Relaxed crystal structures

ScHf5N4 (C2/m), relaxed in PBEsol:
{"group": "C2/m", "cell": {"a": 13.591, "b": 3.208, "c": 6.439, "beta": 104.18}, "sites": [["Sc", "2a", 0, 0, 0], ["Hf", "2c", 0, 0, 0.5], ["Hf", "4i", 0.3305, 0, 0.6789], ["Hf", "4i", 0.3374, 0, 0.1554], ["N", "4i", 0.1673, 0, 0.0832], ["N", "4i", 0.4959, 0, 0.7464]]}
